Relaxed surfaces of Os3Si3GdNa (P4/nmm)

Miller indices refer to the conventional cell with roughly a = 4.2 Å, c = 16.3 Å. A slab's termination, or an adsorbate's site, needn't be the most stable one. Unless it was free, the lattice is the bulk crystal's, which may come from another functional.

A (001) slab (2 Gd, 2 Na, 6 Os and 6 Si atoms, net moment 14.1 μB), relaxed in r2SCAN:
16
Lattice="4.202 0 0 0 4.202 0 0 0 29.537" pbc="T T F"
Na 2.101 0 7.752
Si 0 2.101 8.917
Os 0 0 9.993
Os 2.101 2.101 9.993
Si 2.101 0 11.125
Gd 0 2.101 12.314
Si 2.101 0 13.636
Os 0 0 14.768
Os 2.101 2.101 14.768
Si 0 2.101 15.901
Gd 2.101 0 17.223
Si 0 2.101 18.412
Os 0 0 19.544
Os 2.101 2.101 19.544
Si 2.101 0 20.62
Na 0 2.101 21.785

A (113) slab (8 Gd, 8 Na, 24 Os and 24 Si atoms, net moment 55.2 μB), relaxed in r2SCAN:
64
Lattice="5.9425 0 0 2.9712 18.447 0 0 0 25.3274" pbc="T T F"
Na 1.486 5.176 7.415
Si 4.457 4.116 7.91
Si 7.428 17.162 8.328
Si 7.428 11.64 8.362
Os 2.776 2.687 8.699
Os 6.138 2.687 8.699
Na 4.457 7.174 8.925
Os 3.155 15.61 8.893
Os 5.759 15.61 8.893
Gd 4.457 18.437 8.862
Os 3.098 10.064 9.003
Os 5.816 10.064 9.003
Gd 4.457 12.732 8.95
Si 4.457 1.045 9.305
Si 7.428 13.918 9.411
Si 1.486 8.393 9.583
Si 1.486 3.029 10.655
Si 4.457 15.888 10.838
Si 4.457 10.296 10.922
Na 4.457 4.025 10.975
Os 2.992 1.265 11.218
Os 5.922 1.265 11.218
Os 2.938 14.132 11.343
Os 5.976 14.132 11.343
Gd 7.428 11.293 11.432
Gd 7.428 17.031 11.395
Os 2.963 8.54 11.459
Os 5.951 8.54 11.459
Na 1.486 5.854 11.598
Si 4.457 18.06 12.025
Si 4.457 12.461 12.113
Si 4.457 6.883 12.259
Si 4.457 1.514 13.068
Si 7.428 14.383 13.214
Si 1.486 8.784 13.303
Na 1.486 2.543 13.729
Gd 4.457 9.813 13.933
Gd 4.457 15.551 13.895
Os 2.979 18.303 13.868
Os 5.934 18.303 13.868
Os 3.004 12.712 13.985
Os 5.909 12.712 13.985
Os 2.992 7.132 14.109
Os 5.922 7.132 14.109
Na 4.457 4.372 14.353
Si 7.428 16.548 14.405
Si 7.428 10.955 14.489
Si 1.486 5.368 14.673
Si 1.486 0.004 15.744
Si 4.457 12.926 15.917
Si 4.457 7.352 16.022
Os 2.845 16.78 16.324
Os 6.069 16.78 16.324
Na 4.457 1.223 16.402
Os 2.788 11.234 16.434
Os 6.126 11.234 16.434
Gd 7.428 14.112 16.377
Gd 1.486 8.407 16.466
Os 2.776 5.71 16.628
Os 6.138 5.71 16.628
Si 4.457 9.682 17
Si 4.457 15.204 16.965
Si 4.457 4.281 17.417
Na 1.486 3.22 17.912

A (101) slab (6 Gd, 6 Na, 18 Os and 18 Si atoms, net moment 43.1 μB), relaxed in r2SCAN:
48
Lattice="4.202 0 0 0 16.6881 0 0 0 28.4962" pbc="T T F"
Si 2.101 10.697 7.458
Os 0 11.488 7.945
Gd 2.101 13.665 8.574
Na 0 8.657 8.925
Os 0 15.753 9.348
Si 2.101 0.139 9.517
Os 2.101 10.73 9.85
Si 2.101 2.536 10.249
Si 0 11.776 10.272
Os 0 3.528 10.689
Na 2.101 5.749 10.837
Si 0 14.11 11.008
Os 2.101 15.22 11.313
Si 2.101 8.953 11.457
Os 0 9.979 11.807
Gd 0 0.871 11.957
Gd 2.101 12.242 12.545
Os 2.101 3.063 12.613
Si 0 4.118 12.914
Na 0 7.197 13.255
Os 0 14.655 13.287
Si 2.101 15.745 13.637
Os 2.101 9.393 13.818
Si 0 10.474 14.141
Si 2.101 1.453 14.355
Os 0 2.534 14.678
Si 0 12.87 14.859
Na 2.101 4.73 15.241
Os 2.101 13.96 15.209
Si 2.101 7.809 15.582
Os 0 8.864 15.883
Gd 0 16.373 15.951
Gd 2.101 11.056 16.54
Os 2.101 1.948 16.689
Si 0 2.974 17.039
Os 0 13.395 17.184
Si 2.101 14.505 17.489
Na 0 6.178 17.659
Os 2.101 8.399 17.807
Si 2.101 0.151 18.224
Si 0 9.391 18.247
Os 0 1.197 18.646
Si 0 11.788 18.98
Os 2.101 12.862 19.148
Na 2.101 3.27 19.571
Gd 0 14.95 19.922
Os 2.101 0.439 20.552
Si 0 1.23 21.038

A (101) slab (10 Gd, 10 Na, 30 Os and 30 Si atoms, net moment 71.5 μB), relaxed in r2SCAN:
80
Lattice="4.202 0 0 0 16.6881 0 0 0 36.6294" pbc="T T F"
Si 2.101 10.628 7.567
Os 0 11.411 8.053
Gd 2.101 13.599 8.624
Na 0 8.614 9.08
Os 0 15.675 9.347
Si 2.101 0.062 9.478
Os 2.101 10.699 9.965
Si 2.101 2.478 10.116
Si 0 11.752 10.374
Os 0 3.487 10.524
Na 2.101 5.74 10.83
Si 0 14.088 11.063
Os 2.101 15.192 11.329
Si 2.101 8.955 11.597
Gd 0 0.846 11.878
Os 0 9.99 11.945
Os 2.101 3.054 12.459
Gd 2.101 12.275 12.646
Si 0 4.13 12.733
Na 0 7.223 13.348
Os 0 14.667 13.34
Si 2.101 15.757 13.642
Os 2.101 9.446 13.952
Si 2.101 1.476 14.239
Si 0 10.532 14.271
Os 0 2.568 14.518
Na 2.101 4.767 15.045
Si 0 12.96 14.996
Os 2.101 14.064 15.317
Si 2.101 7.861 15.712
Os 0 8.898 16.001
Gd 0 16.476 15.965
Os 2.101 2.013 16.559
Gd 2.101 11.127 16.626
Si 0 3.052 16.832
Os 0 13.526 17.311
Na 0 6.131 17.471
Si 2.101 14.636 17.624
Os 2.101 8.35 18.034
Si 2.101 0.377 18.298
Si 0 9.434 18.331
Os 0 1.461 18.596
Si 0 11.863 19.005
Na 2.101 3.68 19.159
Os 2.101 12.973 19.318
Si 2.101 6.759 19.797
Gd 0 15.372 20.004
Os 0 7.798 20.07
Os 2.101 0.913 20.629
Gd 2.101 10.023 20.665
Si 0 1.95 20.917
Os 0 12.435 21.313
Na 0 5.044 21.584
Si 2.101 13.539 21.633
Os 2.101 7.243 22.111
Si 0 8.334 22.39
Si 2.101 15.967 22.358
Os 0 0.365 22.677
Si 0 10.742 22.987
Na 2.101 2.587 23.281
Os 2.101 11.832 23.29
Si 2.101 5.681 23.897
Gd 0 14.224 23.984
Os 0 6.757 24.17
Os 2.101 16.509 24.685
Gd 2.101 8.965 24.752
Si 0 0.856 25.033
Os 0 11.307 25.3
Si 2.101 12.411 25.566
Na 0 4.071 25.799
Os 2.101 6.324 26.106
Si 2.101 14.747 26.255
Si 0 7.333 26.513
Os 0 15.8 26.664
Si 0 9.749 27.151
Os 2.101 10.824 27.282
Na 2.101 1.197 27.55
Gd 0 12.9 28.006
Os 2.101 15.088 28.577
Si 0 15.871 29.062

A (100) slab (6 Gd, 6 Na, 18 Os and 18 Si atoms, net moment 42.5 μB), relaxed in r2SCAN:
48
Lattice="4.202 0 0 0 16.1504 0 0 0 25.8849" pbc="T T F"
Na 2.101 6.949 7.325
Si 2.101 10.464 7.639
Si 2.101 0.997 7.68
Si 2.101 3.53 7.651
Os 0 4.606 7.778
Os 0 11.474 7.778
Gd 2.101 13.741 7.776
Os 0 16.071 7.822
Os 2.101 4.746 9.739
Si 0 5.857 9.713
Na 0 9.08 9.656
Gd 0 2.434 9.76
Os 2.101 11.39 9.834
Si 0 12.516 9.886
Si 0 14.981 9.887
Os 2.101 16.13 9.855
Os 0 4.808 11.849
Na 2.101 7.099 11.828
Os 0 0.024 11.913
Si 2.101 1.175 11.914
Si 2.101 3.68 11.862
Si 2.101 10.247 11.925
Os 0 11.318 11.929
Gd 2.101 13.664 11.944
Gd 0 2.486 13.941
Os 2.101 4.833 13.956
Si 0 5.903 13.96
Os 2.101 11.342 14.036
Si 0 12.47 14.023
Si 0 14.975 13.971
Os 2.101 16.126 13.972
Na 0 9.051 14.057
Os 0 0.021 16.03
Si 2.101 1.17 15.998
Si 2.101 3.634 15.999
Os 0 4.761 16.051
Os 0 11.404 16.146
Gd 2.101 13.716 16.125
Na 2.101 7.071 16.229
Si 2.101 10.293 16.172
Os 2.101 0.08 18.063
Gd 0 2.41 18.109
Os 2.101 4.677 18.107
Os 2.101 11.544 18.107
Si 0 5.687 18.246
Si 0 12.621 18.234
Si 0 15.153 18.205
Na 0 9.202 18.56

A (112) slab (8 Gd, 8 Na, 24 Os and 24 Si atoms, net moment 54.9 μB), relaxed in r2SCAN with the first 25 atoms held:
64
Lattice="5.9425 0 0 0 17.209 0 0 0 26.3977" pbc="T T F"
Si 1.486 3.958 11.107
Na 4.457 5.104 11.529
Si 4.457 13.582 11.482
Os 0 9.653 11.619
Os 2.971 9.653 11.619
Os 0 2.426 12.126
Os 2.971 2.426 12.126
Na 1.486 6.975 12.217
Si 1.486 15.706 12.263
Si 4.457 8.121 12.639
Gd 4.457 16.948 12.72
Si 1.486 0.854 13.131
Os 0 14.131 13.267
Os 2.971 14.131 13.267
Si 1.486 10.199 13.403
Gd 4.457 11.314 13.814
Si 4.457 2.932 13.895
Na 1.486 4.078 14.317
Si 1.486 12.556 14.271
Os 0 8.627 14.408
Os 2.971 8.627 14.408
Os 0 1.4 14.915
Os 2.971 1.4 14.915
Na 4.457 5.949 15.005
Si 4.457 14.68 15.052
Os 3.016 16.009 7.879
Os 5.897 16.009 7.879
Na 1.486 5.76 8.001
Si 1.486 12.095 7.979
Gd 4.457 13.438 8.308
Si 4.457 4.702 8.429
Si 1.486 14.443 8.663
Os 3.113 10.683 8.899
Os 5.8 10.683 8.899
Os 0.159 3.313 9.321
Os 2.812 3.313 9.321
Na 4.457 7.882 9.273
Si 4.457 16.732 9.568
Gd 1.486 0.661 9.768
Si 1.486 9.174 9.793
Si 4.457 1.864 10.318
Os 0.023 15.11 10.485
Os 2.948 15.11 10.485
Si 4.457 11.269 10.739
Gd 1.486 12.309 11.055
Si 1.486 6.947 15.241
Gd 1.486 16.02 15.446
Si 4.457 17.014 15.811
Os 0.014 13.113 16.094
Os 2.957 13.113 16.094
Si 4.457 9.102 16.252
Gd 1.486 10.296 16.514
Si 1.486 1.888 16.734
Si 4.457 11.515 16.838
Os 0.201 7.609 17.114
Os 2.771 7.609 17.114
Na 4.457 3.154 17.229
Os 3.081 0.355 17.641
Os 5.833 0.355 17.641
Si 1.486 13.864 17.713
Gd 4.457 14.999 18.042
Si 4.457 6.285 18.055
Na 1.486 5.143 18.466
Si 1.486 16.153 18.627

A (102) slab (6 Gd, 6 Na, 18 Os and 18 Si atoms, net moment 43 μB), relaxed in r2SCAN with the first 28 atoms held:
48
Lattice="4.202 0 0 0 18.2061 0 0 0 30.1063" pbc="T T F"
Os 0 8.155 11.919
Si 2.101 17.559 12.075
Os 2.101 13.357 12.258
Os 0 0.353 12.596
Na 0 5.138 12.718
Gd 2.101 10.21 12.988
Gd 0 15.534 13.391
Na 2.101 2.4 13.661
Os 2.101 7.185 13.783
Os 0 12.387 14.121
Si 0 8.186 14.303
Os 2.101 17.59 14.46
Si 2.101 13.391 14.643
Si 0 0.347 14.961
Si 2.101 5.252 15.145
Si 0 10.414 15.463
Os 0 6.215 15.646
Si 2.101 15.619 15.803
Os 2.101 11.417 15.985
Os 0 16.62 16.324
Na 0 3.199 16.445
Gd 2.101 8.27 16.716
Gd 0 13.595 17.118
Na 2.101 0.46 17.389
Os 2.101 5.245 17.51
Os 0 10.448 17.849
Si 0 6.246 18.031
Os 2.101 15.65 18.188
Si 2.101 9.522 7.711
Os 0 10.258 8.311
Na 0 7.293 8.881
Gd 2.101 12.291 9.33
Os 2.101 9.2 10.075
Os 0 14.295 10.479
Si 0 10.166 10.656
Si 2.101 15.319 10.865
Si 2.101 7.225 11.399
Si 0 12.337 11.769
Si 2.101 11.467 18.338
Si 0 16.58 18.707
Si 0 8.485 19.242
Si 2.101 13.639 19.451
Os 2.101 9.51 19.627
Os 0 14.605 20.031
Gd 0 11.513 20.776
Na 2.101 16.511 21.225
Os 2.101 13.547 21.795
Si 0 14.282 22.395

A (201) slab (10 Gd, 10 Na, 30 Os and 30 Si atoms, net moment 71.6 μB), relaxed in r2SCAN:
80
Lattice="4.202 0 0 0 32.573 0 0 0 25.54" pbc="T T F"
Na 0 9.291 7.176
Si 2.101 26.766 7.601
Os 2.101 11.274 8.01
Os 0 27.584 7.994
Si 0 12.358 8.051
Gd 2.101 29.869 8.299
Si 0 14.845 8.434
Os 2.101 15.889 8.743
Os 0 32.096 8.724
Si 2.101 0.614 8.751
Si 2.101 3.102 9.143
Gd 0 18.192 9.074
Na 0 24.783 9.302
Os 0 4.148 9.448
Na 2.101 6.407 9.379
Os 2.101 20.406 9.439
Si 0 21.424 9.447
Si 2.101 9.726 9.729
Os 0 10.822 9.924
Os 2.101 27.168 9.968
Si 0 28.271 10.231
Gd 2.101 13.11 10.298
Si 0 30.703 10.604
Os 0 15.51 10.736
Os 2.101 31.841 10.741
Si 2.101 16.632 10.958
Gd 0 1.685 11.057
Os 2.101 3.943 11.415
Si 2.101 19.067 11.364
Os 0 20.194 11.486
Si 0 5.032 11.577
Na 2.101 22.517 11.612
Na 0 8.194 11.7
Si 2.101 25.634 11.805
Os 2.101 10.423 12.006
Os 0 26.7 11.997
Si 0 11.542 12.185
Gd 2.101 29.112 12.384
Si 0 13.992 12.574
Os 2.101 15.107 12.755
Os 0 31.584 12.785
Si 2.101 0.126 12.966
Gd 0 17.579 13.156
Si 2.101 2.576 13.355
Os 0 3.695 13.534
Os 2.101 19.991 13.543
Si 0 21.057 13.735
Na 2.101 5.925 13.84
Na 0 24.174 13.928
Si 2.101 9.086 13.963
Os 0 10.175 14.125
Os 2.101 26.498 14.054
Si 0 27.625 14.176
Gd 2.101 12.434 14.483
Si 0 30.059 14.582
Os 0 14.85 14.799
Os 2.101 31.181 14.804
Si 2.101 15.988 14.936
Gd 0 1.008 15.242
Si 2.101 18.42 15.309
Os 2.101 3.296 15.616
Os 0 19.523 15.572
Si 0 4.392 15.811
Os 2.101 9.97 16.092
Si 2.101 25.268 16.093
Os 0 26.286 16.101
Na 0 7.711 16.161
Na 2.101 21.908 16.238
Si 0 11.016 16.397
Gd 2.101 28.499 16.466
Si 0 13.504 16.789
Os 2.101 14.596 16.816
Os 0 30.803 16.797
Si 2.101 31.847 17.106
Gd 0 16.823 17.241
Si 2.101 1.76 17.49
Os 0 2.844 17.53
Os 2.101 19.107 17.546
Si 0 19.926 17.939
Na 2.101 4.827 18.364

A (112) slab (8 Gd, 8 Na, 24 Os and 24 Si atoms, net moment 55.6 μB), relaxed in r2SCAN:
64
Lattice="5.9425 0 0 0 17.209 0 0 0 26.0271" pbc="T T F"
Na 1.486 9.57 7.43
Os 3.125 4.276 7.917
Os 5.788 4.276 7.917
Si 1.486 0.398 8.118
Si 4.457 10.182 8.155
Gd 4.457 1.812 8.41
Si 1.486 2.783 8.719
Os 3.161 16.185 8.928
Os 5.753 16.185 8.928
Si 1.486 12.322 9.134
Gd 4.457 13.405 9.491
Si 4.457 5.074 9.655
Na 1.486 6.156 9.665
Si 1.486 14.659 9.735
Os 2.979 10.717 9.858
Os 5.935 10.717 9.858
Na 4.457 7.989 10.428
Os 0.023 3.441 10.552
Os 2.949 3.441 10.552
Si 1.486 9.129 10.846
Si 4.457 16.794 10.783
Gd 1.486 0.802 11.194
Si 4.457 1.925 11.603
Os 0.037 15.155 11.61
Os 2.935 15.155 11.61
Si 4.457 11.227 11.682
Gd 1.486 12.363 12.249
Si 1.486 3.955 12.349
Os 0.003 9.642 12.637
Os 2.968 9.642 12.637
Si 4.457 13.591 12.589
Na 4.457 5.108 12.767
Na 1.486 6.971 13.26
Os 2.974 2.437 13.391
Os 5.94 2.437 13.391
Si 1.486 15.697 13.438
Si 4.457 8.123 13.678
Gd 4.457 16.925 13.778
Si 1.486 0.852 14.345
Si 1.486 10.154 14.424
Os 3.008 14.133 14.417
Os 5.906 14.133 14.417
Gd 4.457 11.277 14.833
Si 4.457 2.95 15.181
Si 1.486 12.494 15.244
Os 2.994 8.638 15.475
Os 5.92 8.638 15.475
Na 1.486 4.09 15.599
Os 0.007 1.362 16.169
Os 2.964 1.362 16.169
Si 4.457 14.629 16.292
Na 4.457 5.923 16.363
Si 1.486 7.005 16.372
Gd 1.486 15.883 16.536
Si 4.457 16.966 16.893
Os 0.189 13.103 17.099
Os 2.782 13.103 17.099
Si 4.457 9.296 17.308
Gd 1.486 10.267 17.617
Si 1.486 1.897 17.872
Si 4.457 11.68 17.909
Os 0.154 7.803 18.11
Os 2.817 7.803 18.11
Na 4.457 2.509 18.597

A (111) slab (8 Gd, 8 Na, 24 Os and 24 Si atoms, net moment 52.9 μB), relaxed in r2SCAN:
64
Lattice="5.9425 0 0 2.9712 16.4215 0 0 0 26.6595" pbc="T T F"
Si 1.486 0.767 7.823
Gd 4.457 2.059 8.25
Os 2.769 11.223 8.28
Os 6.145 11.223 8.28
Si 1.486 3.167 8.357
Na 1.486 6.526 8.443
Si 4.457 5.558 8.715
Na 4.457 8.698 8.753
Os 6.058 15.974 9.054
Os 8.798 15.974 9.054
Si 7.428 9.579 9.352
Si 4.457 12.125 9.714
Os 2.965 4.179 9.823
Os 5.949 4.179 9.823
Gd 7.428 13.215 9.931
Si 4.457 14.555 10.186
Si 4.457 0.384 10.764
Os 2.976 10.633 10.932
Os 5.938 10.633 10.932
Gd 1.486 1.508 10.971
Si 4.457 2.839 11.159
Si 1.486 5.018 11.512
Na 4.457 6.196 11.743
Os 2.982 15.361 11.897
Os 5.932 15.361 11.897
Na 1.486 8.075 12
Si 4.457 9.299 12.216
Si 7.428 11.46 12.611
Os 2.958 3.654 12.788
Os 5.956 3.654 12.788
Gd 4.457 12.617 12.833
Si 7.428 13.942 13.098
Si 4.457 16.213 13.562
Gd 4.457 1.116 13.826
Os 2.958 10.079 13.872
Os 5.956 10.079 13.872
Si 1.486 2.273 14.049
Si 4.457 4.434 14.443
Na 1.486 5.658 14.66
Os 2.96 14.794 14.763
Os 5.953 14.794 14.763
Na 4.457 7.537 14.916
Si 7.428 8.715 15.148
Si 4.457 10.894 15.501
Os 2.976 3.101 15.727
Os 5.938 3.101 15.727
Gd 7.428 12.225 15.688
Si 4.457 13.349 15.895
Si 7.428 15.6 16.474
Gd 1.486 0.518 16.729
Os 2.965 9.555 16.836
Os 5.949 9.555 16.836
Si 4.457 1.609 16.946
Si 1.486 4.154 17.307
Os 3.087 14.181 17.605
Os 5.827 14.181 17.605
Na 4.457 5.035 17.906
Si 4.457 8.175 17.944
Na 1.486 7.207 18.216
Si 7.428 10.567 18.303
Os 2.769 2.511 18.379
Os 6.145 2.511 18.379
Gd 4.457 11.675 18.409
Si 7.428 12.967 18.836
